Relaxed crystal structures

Hf2Ti (P63/mmc), relaxed in r2SCAN:
{"group": "P6_3/mmc", "cell": {"a": 4.855, "c": 6.055}, "sites": [["Hf", "2a", 0, 0, 0], ["Hf", "2d", "1/3", "2/3", 0.75], ["Ti", "2c", "1/3", "2/3", 0.25]]}
